Relaxed crystal structures

BaAg2Sn2 (I4/mmm), relaxed in PBE:
{"group": "I4/mmm", "cell": {"a": 4.885, "c": 11.593}, "sites": [["Ba", "2a", 0, 0, 0], ["Ag", "4d", 0, 0.5, 0.25], ["Sn", "4e", 0, 0, 0.3741]]}

LaNi2As2 (I4/mmm), relaxed in PBE:
{"group": "I4/mmm", "cell": {"a": 4.145, "c": 10.216}, "sites": [["La", "2a", 0, 0, 0], ["Ni", "4d", 0, 0.5, 0.25], ["As", "4e", 0, 0, 0.3647]]}

Li2EuTe2 (I4/mmm), relaxed in PBE:
{"group": "I4/mmm", "cell": {"a": 4.244, "c": 14.55}, "sites": [["Eu", "2a", 0, 0, 0], ["Li", "4d", 0, 0.5, 0.25], ["Te", "4e", 0, 0, 0.3721]]}

Li2LaTe2 (I4/mmm), relaxed in PBE:
{"group": "I4/mmm", "cell": {"a": 4.129, "c": 14.586}, "sites": [["La", "2a", 0, 0, 0], ["Li", "4d", 0, 0.5, 0.25], ["Te", "4e", 0, 0, 0.376]]}
